Relaxed structures: I41/amd Zr9S2(001) on Fm-3m Cu(100)

1 cell of Zr9S2(001) on 16 of Cu(100), with [010] along [011]; the film is strained by +3.2% and +3.2% in the plane and −2.3% along its normal. The learned potential PET-MAD placed the film on the substrate, for up to three pairs of terminations. DFT then relaxed up to 6 Å on each side of the interface, with the rest of the substrate held and the rest of the film rigid, and the same atoms of each slab alone.

The interface (112 Cu, 12 S and 54 Zr atoms), relaxed in r2SCAN+rVV10:
178
Lattice="10.0957 0 0 0 10.0957 0 0 0 38.4" pbc="T T F"
Cu 0 2.523 6.834
Cu 2.524 2.523 6.834
Cu 5.048 2.523 6.834
Cu 7.572 2.523 6.834
Cu 0 5.047 6.834
Cu 2.524 5.047 6.834
Cu 5.048 5.047 6.834
Cu 7.572 5.047 6.834
Cu 0 7.571 6.834
Cu 2.524 7.571 6.834
Cu 5.048 7.571 6.834
Cu 7.572 7.571 6.834
Cu 0 10.095 6.834
Cu 2.524 10.095 6.834
Cu 5.048 10.095 6.834
Cu 7.572 10.095 6.834
Cu 1.261 1.261 8.552
Cu 3.785 1.261 8.552
Cu 6.309 1.261 8.552
Cu 8.833 1.261 8.552
Cu 1.261 3.784 8.552
Cu 3.785 3.784 8.552
Cu 6.309 3.784 8.552
Cu 8.833 3.784 8.552
Cu 1.261 6.308 8.552
Cu 3.785 6.308 8.552
Cu 6.309 6.308 8.552
Cu 8.833 6.308 8.552
Cu 1.261 8.832 8.552
Cu 3.785 8.832 8.552
Cu 6.309 8.832 8.552
Cu 8.833 8.832 8.552
Cu 0.001 0.001 10.33
Cu 2.525 0.001 10.33
Cu 5.048 0.001 10.33
Cu 7.572 0.001 10.33
Cu 0.001 2.525 10.33
Cu 2.525 2.525 10.33
Cu 5.048 2.525 10.33
Cu 7.572 2.525 10.33
Cu 0.001 5.049 10.33
Cu 2.525 5.049 10.33
Cu 5.048 5.049 10.33
Cu 7.572 5.049 10.33
Cu 0.001 7.573 10.33
Cu 2.525 7.573 10.33
Cu 5.048 7.573 10.33
Cu 7.572 7.573 10.33
Cu 1.262 1.262 12.084
Cu 3.786 1.262 12.084
Cu 6.31 1.262 12.084
Cu 8.834 1.262 12.084
Cu 1.262 3.786 12.084
Cu 3.786 3.786 12.084
Cu 6.31 3.786 12.084
Cu 8.834 3.786 12.084
Cu 1.262 6.31 12.084
Cu 3.786 6.31 12.084
Cu 6.31 6.31 12.084
Cu 8.834 6.31 12.084
Cu 1.262 8.834 12.084
Cu 3.786 8.834 12.084
Cu 6.31 8.834 12.084
Cu 8.834 8.834 12.084
Cu 7.619 -0.001 13.849
Cu 7.606 2.512 13.835
Cu 0.025 5.048 13.844
Cu 7.591 5.048 13.812
Cu 7.606 7.583 13.835
Cu 2.505 0.001 13.852
Cu 5.065 0.001 13.851
Cu 10.053 0 13.855
Cu 2.512 2.544 13.88
Cu 5.043 2.526 13.859
Cu 10.092 2.529 13.856
Cu 2.512 5.049 13.874
Cu 5.04 5.048 13.858
Cu 2.512 7.553 13.879
Cu 5.042 7.571 13.859
Cu 10.092 7.566 13.857
Cu 6.388 3.783 15.546
Cu 6.386 6.316 15.545
Cu 1.176 1.248 15.586
Cu 3.786 1.243 15.596
Cu 6.406 1.24 15.576
Cu 8.853 3.823 15.608
Cu 8.854 6.268 15.608
Cu 1.175 8.85 15.586
Cu 3.786 8.856 15.596
Cu 6.405 8.856 15.577
Cu 1.222 3.841 15.707
Cu 3.76 3.816 15.671
Cu 1.226 6.259 15.708
Cu 3.759 6.285 15.671
Cu 8.831 1.297 15.757
Cu 8.83 8.793 15.759
Cu 2.397 2.433 17.23
Cu 5.187 2.457 17.191
Cu 5.222 5.051 17.232
Cu 5.183 7.642 17.195
Cu 2.397 7.674 17.234
Cu 2.494 0.005 17.358
Cu 5.125 0.003 17.359
Cu 10.031 2.704 17.533
Cu 7.618 2.872 17.535
Cu 7.615 7.207 17.537
Cu 10.032 7.382 17.534
Cu 0.037 10.093 17.513
Cu 7.567 10.093 17.521
Cu 9.01 5.043 17.817
Cu 1.264 5.02 18.5
Cu 6.827 5.034 18.937
Zr 3.804 3.546 19.036
Zr 3.795 6.542 19.035
Zr 1.302 1.684 19.612
Zr 6.354 1.712 19.604
Zr 1.291 8.408 19.617
Zr 6.358 8.373 19.601
Zr 3.815 10.079 19.659
Zr 8.869 0.007 19.934
Zr 8.909 3.614 20.368
Zr 8.906 6.467 20.37
Zr 2.164 5.042 21.137
Zr 5.41 5.039 21.198
Zr 3.808 2.191 21.737
Zr 3.807 7.888 21.74
S 1.04 2.731 21.939
S 6.584 7.35 21.941
S 1.048 7.363 21.948
S 6.571 2.722 21.951
Zr 1.535 0.003 22.32
Zr 6.093 10.081 22.308
Zr 8.855 1.783 22.925
Zr 8.857 8.304 22.924
Zr 0.172 5.053 23.339
Zr 7.451 5.03 23.357
Zr 3.814 5.041 24.202
Zr 5.636 2.482 24.322
Zr 1.99 2.553 24.306
Zr 5.637 7.531 24.306
Zr 1.99 7.6 24.324
Zr 3.812 10.092 24.42
Zr 0.211 0.013 25.253
Zr 7.412 10.074 25.252
Zr 8.867 3.343 25.686
Zr 8.847 6.738 25.686
Zr 6.048 5.003 26.329
Zr 1.573 5.078 26.328
S 1.042 2.274 26.652
S 6.578 2.27 26.667
S 1.042 7.812 26.663
S 6.584 7.815 26.651
Zr 3.77 2.798 26.987
Zr 3.848 7.286 26.984
Zr 2.08 10.088 27.714
Zr 5.539 10.09 27.713
Zr 8.864 1.42 28.132
Zr 8.863 8.658 28.126
Zr 3.813 5.04 29.046
Zr 6.305 6.941 29.05
Zr 1.316 3.146 29.053
Zr 6.295 3.134 29.062
Zr 8.854 5.04 29.064
Zr 1.327 6.949 29.063
Zr 3.801 1.473 29.882
Zr 3.822 8.616 29.882
Zr 0.686 10.089 30.375
Zr 6.93 10.09 30.372
Zr 8.854 2.562 30.938
Zr 8.851 7.531 30.935
Zr 0.787 5.044 31.496
Zr 6.823 5.048 31.496
S 1.379 2.413 31.595
S 6.243 2.416 31.607
S 1.365 7.67 31.61
S 6.235 7.677 31.594
Zr 3.809 3.668 31.731
Zr 3.807 6.421 31.723

The strained slab of I41/amd Zr9S2(001) alone (12 S and 54 Zr atoms), relaxed in r2SCAN+rVV10:
66
Lattice="10.0957 0 0 0 10.0957 0 0 0 25.92" pbc="T T F"
Zr 3.778 3.2 6.509
Zr 3.774 6.873 6.51
Zr 3.78 10.085 7.194
Zr 1.301 1.817 7.267
Zr 6.257 1.848 7.267
Zr 6.251 8.223 7.261
Zr 1.296 8.26 7.274
Zr 8.827 10.084 8.075
Zr 8.827 3.628 8.343
Zr 8.832 6.446 8.344
Zr 2.168 5.035 8.516
Zr 5.393 5.039 8.511
Zr 3.783 2.2 9.346
Zr 3.782 7.874 9.347
S 1.027 2.737 9.608
S 6.525 2.73 9.62
S 1.039 7.348 9.619
S 6.537 7.334 9.61
Zr 1.473 10.094 9.931
Zr 6.09 10.076 9.921
Zr 8.828 1.791 10.624
Zr 8.831 8.283 10.624
Zr 0.194 5.048 10.985
Zr 7.367 5.026 10.987
Zr 3.783 5.036 11.868
Zr 1.959 2.549 11.972
Zr 5.605 2.478 11.988
Zr 5.606 7.527 11.972
Zr 1.959 7.595 11.99
Zr 3.781 10.088 12.086
Zr 0.18 0.008 12.918
Zr 7.381 10.07 12.918
Zr 8.836 3.339 13.351
Zr 8.816 6.734 13.352
Zr 6.017 4.999 13.995
Zr 1.542 5.073 13.994
S 1.011 2.27 14.317
S 6.547 2.265 14.332
S 1.011 7.808 14.329
S 6.553 7.81 14.317
Zr 3.817 7.282 14.65
Zr 3.739 2.793 14.653
Zr 2.049 10.083 15.38
Zr 5.508 10.085 15.379
Zr 8.833 1.416 15.798
Zr 8.832 8.654 15.791
Zr 1.285 3.142 16.719
Zr 6.263 3.129 16.728
Zr 3.782 5.035 16.711
Zr 8.823 5.035 16.73
Zr 1.296 6.944 16.729
Zr 6.274 6.936 16.716
Zr 3.77 1.468 17.548
Zr 3.791 8.612 17.547
Zr 0.655 10.085 18.041
Zr 6.899 10.086 18.037
Zr 8.823 2.557 18.604
Zr 8.819 7.527 18.601
Zr 0.756 5.04 19.162
Zr 6.792 5.043 19.161
S 1.348 2.409 19.261
S 6.212 2.411 19.273
S 1.334 7.666 19.276
S 6.204 7.673 19.26
Zr 3.778 3.663 19.397
Zr 3.776 6.417 19.388

The interface (112 Cu, 12 S and 54 Zr atoms), relaxed in r2SCAN+rVV10:
178
Lattice="10.0957 0 0 0 10.0957 0 0 0 38.4" pbc="T T F"
Cu 0 2.523 6.611
Cu 2.524 2.523 6.611
Cu 5.048 2.523 6.611
Cu 7.572 2.523 6.611
Cu 0 5.047 6.611
Cu 2.524 5.047 6.611
Cu 5.048 5.047 6.611
Cu 7.572 5.047 6.611
Cu 0 7.571 6.611
Cu 2.524 7.571 6.611
Cu 5.048 7.571 6.611
Cu 7.572 7.571 6.611
Cu 0 10.095 6.611
Cu 2.524 10.095 6.611
Cu 5.048 10.095 6.611
Cu 7.572 10.095 6.611
Cu 1.261 1.261 8.329
Cu 3.785 1.261 8.329
Cu 6.309 1.261 8.329
Cu 8.833 1.261 8.329
Cu 1.261 3.784 8.329
Cu 3.785 3.784 8.329
Cu 6.309 3.784 8.329
Cu 8.833 3.784 8.329
Cu 1.261 6.308 8.329
Cu 3.785 6.308 8.329
Cu 6.309 6.308 8.329
Cu 8.833 6.308 8.329
Cu 1.261 8.832 8.329
Cu 3.785 8.832 8.329
Cu 6.309 8.832 8.329
Cu 8.833 8.832 8.329
Cu 0.001 0.001 10.107
Cu 2.525 0.001 10.107
Cu 5.048 0.001 10.107
Cu 7.572 0.001 10.107
Cu 0.001 2.525 10.107
Cu 2.525 2.525 10.107
Cu 5.048 2.525 10.107
Cu 7.572 2.525 10.107
Cu 0.001 5.049 10.107
Cu 2.525 5.049 10.107
Cu 5.048 5.049 10.107
Cu 7.572 5.049 10.107
Cu 0.001 7.573 10.107
Cu 2.525 7.573 10.107
Cu 5.048 7.573 10.107
Cu 7.572 7.573 10.107
Cu 1.262 1.262 11.861
Cu 3.786 1.262 11.861
Cu 6.31 1.262 11.861
Cu 8.834 1.262 11.861
Cu 1.262 3.786 11.861
Cu 3.786 3.786 11.861
Cu 6.31 3.786 11.861
Cu 8.834 3.786 11.861
Cu 1.262 6.31 11.861
Cu 3.786 6.31 11.861
Cu 6.31 6.31 11.861
Cu 8.834 6.31 11.861
Cu 1.262 8.834 11.861
Cu 3.786 8.834 11.861
Cu 6.31 8.834 11.861
Cu 8.834 8.834 11.861
Cu 7.545 -0.001 13.628
Cu 10.067 0.005 13.598
Cu 2.577 2.528 13.613
Cu 7.546 2.526 13.63
Cu 10.068 2.52 13.599
Cu 5.094 2.551 13.633
Cu 10.058 5.045 13.628
Cu 2.555 5.057 13.639
Cu 2.554 7.562 13.639
Cu 10.057 7.573 13.628
Cu 2.577 10.094 13.612
Cu 5.094 10.071 13.633
Cu 5.072 5.066 13.665
Cu 7.541 5.057 13.656
Cu 5.073 7.554 13.664
Cu 7.54 7.561 13.656
Cu 1.276 1.263 15.273
Cu 1.264 3.736 15.3
Cu 1.236 6.308 15.313
Cu 1.263 8.884 15.295
Cu 3.917 1.264 15.356
Cu 8.796 1.262 15.404
Cu 8.763 3.741 15.391
Cu 3.859 3.807 15.42
Cu 3.859 8.815 15.418
Cu 8.76 8.878 15.387
Cu 6.345 1.263 15.474
Cu 6.337 3.813 15.547
Cu 3.838 6.312 15.514
Cu 8.734 6.306 15.461
Cu 6.335 8.811 15.546
Cu 6.313 6.311 15.6
Cu 10.065 7.655 16.948
Cu 2.594 0.083 16.993
Cu 2.596 2.441 17
Cu 2.398 4.992 17.04
Cu 10.068 4.961 16.961
Cu 2.394 7.636 17.038
Cu 0.054 0.064 17.077
Cu 0.057 2.453 17.08
Cu 5.112 0.029 17.306
Cu 7.587 0.044 17.331
Cu 5.113 2.502 17.304
Cu 7.586 2.48 17.334
Cu 5.089 5.06 17.396
Cu 5.091 7.565 17.394
Cu 7.585 5.06 17.516
Cu 7.587 7.562 17.513
Zr 0.379 6.326 19.131
Zr 1.583 3.336 19.218
Zr 3.187 6.321 19.174
Zr 1.585 9.308 19.22
S 4.264 3.913 19.314
S 9.062 4.033 19.301
S 9.064 8.621 19.307
S 4.266 8.733 19.301
Zr 3.972 1.274 19.647
Zr 9.271 1.277 19.607
Zr 6.668 3.211 20.17
Zr 6.668 9.433 20.17
Zr 5.378 6.316 20.725
Zr 8.088 6.326 20.696
Zr 1.603 1.275 21.726
Zr 3.501 3.8 21.715
Zr 9.832 3.819 21.703
Zr 3.512 8.832 21.704
Zr 9.838 8.84 21.711
Zr 1.627 6.323 21.836
Zr 5.254 1.276 22.572
Zr 8.086 1.275 22.559
Zr 6.681 4.577 22.991
Zr 6.679 8.07 22.989
Zr 3.867 6.285 23.728
Zr 9.487 6.359 23.727
S 4.397 3.552 24.065
S 8.956 3.556 24.05
S 4.403 9.096 24.05
S 8.956 9.094 24.061
Zr 1.588 4.08 24.386
Zr 1.667 8.568 24.383
Zr 3.334 1.283 25.032
Zr 10.024 1.265 25.033
Zr 6.663 2.721 25.466
Zr 6.703 9.925 25.462
Zr 6.675 6.324 26.297
Zr 4.12 4.502 26.41
Zr 9.166 4.505 26.392
Zr 4.192 8.145 26.39
Zr 9.239 8.147 26.406
Zr 1.629 6.321 26.511
Zr 1.62 2.75 27.403
Zr 1.644 9.891 27.401
Zr 4.92 1.278 27.785
Zr 8.444 1.277 27.778
Zr 6.668 4.016 28.489
Zr 6.686 8.633 28.497
S 3.879 3.559 28.776
S 9.462 3.574 28.765
S 3.892 9.077 28.762
S 9.478 9.09 28.773
Zr 4.336 6.323 29.001
Zr 9.017 6.327 29.003
Zr 1.634 4.68 29.919
Zr 1.634 7.972 29.931
Zr 0.251 1.279 30.045
Zr 3.001 1.267 30.047
Zr 6.691 1.264 30.404
Zr 6.671 6.321 30.958
Zr 4.902 3.799 31.078
Zr 8.444 3.805 31.075
Zr 4.869 8.822 31.083
Zr 8.472 8.82 31.082
Zr 3.463 6.32 31.864
Zr 9.884 6.322 31.867

The strained slab of I41/amd Zr9S2(001) alone (12 S and 54 Zr atoms), relaxed in r2SCAN+rVV10:
66
Lattice="10.0957 0 0 0 10.0957 0 0 0 25.92" pbc="T T F"
Zr 0.238 6.325 6.441
Zr 3.088 6.328 6.441
S 4.317 3.911 6.703
S 9.106 3.908 6.692
S 4.315 8.745 6.691
S 9.106 8.742 6.699
Zr 1.664 3.367 6.808
Zr 1.663 9.286 6.807
Zr 4.135 1.278 7.323
Zr 9.287 1.278 7.322
Zr 6.711 3.219 7.908
Zr 6.711 9.431 7.907
Zr 5.232 6.318 8.338
Zr 8.189 6.332 8.337
Zr 1.663 6.325 9.136
Zr 1.663 1.278 9.207
Zr 3.558 3.8 9.224
Zr 9.856 3.812 9.212
Zr 3.567 8.839 9.213
Zr 9.863 8.85 9.221
Zr 5.282 1.278 10.147
Zr 8.142 1.278 10.146
Zr 6.711 4.613 10.547
Zr 6.71 8.038 10.546
Zr 3.9 6.287 11.262
Zr 9.521 6.362 11.262
S 4.43 3.554 11.6
S 8.99 3.558 11.585
S 4.436 9.099 11.585
S 8.99 9.096 11.596
Zr 1.622 4.082 11.921
Zr 1.7 8.57 11.918
Zr 3.367 1.285 12.567
Zr 10.057 1.267 12.568
Zr 6.696 2.724 13.001
Zr 6.736 9.927 12.996
Zr 6.708 6.326 13.831
Zr 4.154 4.504 13.944
Zr 9.199 4.507 13.926
Zr 4.226 8.147 13.924
Zr 9.272 8.149 13.941
Zr 1.662 6.323 14.046
Zr 1.653 2.752 14.937
Zr 1.677 9.893 14.936
Zr 4.954 1.28 15.32
Zr 8.478 1.28 15.313
Zr 6.701 4.019 16.023
Zr 6.72 8.635 16.031
S 3.913 3.561 16.31
S 9.495 3.576 16.3
S 3.925 9.079 16.297
S 9.511 9.092 16.307
Zr 4.37 6.325 16.535
Zr 9.05 6.33 16.537
Zr 1.667 4.682 17.454
Zr 1.667 7.974 17.466
Zr 0.284 1.281 17.579
Zr 3.034 1.269 17.582
Zr 6.724 1.266 17.939
Zr 6.705 6.324 18.492
Zr 4.936 3.802 18.613
Zr 8.477 3.807 18.609
Zr 4.902 8.824 18.618
Zr 8.505 8.822 18.617
Zr 3.496 6.322 19.399
Zr 9.917 6.324 19.401
